Zr3Ti3Ge2As (P-62m)

Zr3Ti3Ge2As was built from Zr3Ti3Ge2P (P-62m; itself a constructed crystal) by replacing P by As.

How was it computed?
We optimised the atoms and lattice with plane-wave r2SCAN, keeping the symmetry. For comparison we relaxed it with the hybrid HSE06, PBEsol and the machine-learned potential MACE-MPA-0.

Computing times, on virtual CPUs of a shared Intel Xeon server
Method | k-points | One run
r2SCAN | 6×6×9 | 3.2 min on 1 CPU
PBEsol | 6×6×9 | 2.5 min on 1 CPU
HSE06 | 6×6×9 | 3.3 min on 8 CPUs
MACE-MPA-0 | n/a | under 1 s on 1 CPU
PBEsol+DMFT (w2dynamics) | 10×6×6 | not given
One run is the wall time to compute the 9-atom cell from scratch, at fixed geometry with those k-points, plus any analysis of its bands, orbitals and charges, which differs between methods. DMFT's k-points and times are for primitive cells, which can have fewer atoms, and one run covers its bands and all the iterations of its loop.

HSE06 tends to make a metal's bands too wide and its moments too large, so a GGA is often nearer to measurement. The density of states is a broadened average over interpolated bands, and can be 20% or more from the value at the Fermi level itself.

Where are the atoms?
The crystal is hexagonal, P-62m (No. 189), with a = 7.041 Å, c = 3.762 Å. Its sites are As 1a (0, 0, 0); Ti 3g (0, 0.2479, 1/2); Ge 2d (1/3, 2/3, 1/2); Zr 3f (0, 0.5950, 0).

What does the calculation predict?
Formation energy (eV/atom): r2SCAN gives −0.939, HSE06 gives −0.966, PBEsol gives −0.923, MACE-MPA-0 gives −0.852
Volume per atom (Å³): r2SCAN gives 17.95, HSE06 gives 17.77, PBEsol gives 17.47, MACE-MPA-0 gives 17.83
Bulk modulus (GPa): PBEsol gives 146, MACE-MPA-0 gives 147
Density of states at E_F (states/eV per atom): r2SCAN gives 0.35, HSE06 gives 0.24, PBEsol gives 0.38
Shear modulus (GPa): PBEsol gives 86, MACE-MPA-0 gives 85
Debye temperature from elasticity (K): PBEsol gives 457, MACE-MPA-0 gives 454
Highest phonon at Γ (cm⁻¹): r2SCAN gives 314, PBEsol gives 314, MACE-MPA-0 gives 269

It has no band gap in r2SCAN, and the states at the Fermi level are mainly Ti d and Zr d. It has none in HSE06 either. Dynamical mean-field theory (PBEsol+DMFT in w2dynamics; U = 3.7 eV and J = 0.57 eV on Ti d; a static U of 2 eV on As p) describes the paramagnet at 600 K. Such results depend on U and J, and some true Mott insulators stay metals. The paramagnet is a Fermi liquid. It has a mass enhancement of 1.1 and no large unscreened d moment.

What is known of its stability?
At 0 K, r2SCAN finds no imaginary vibration at the zone centre.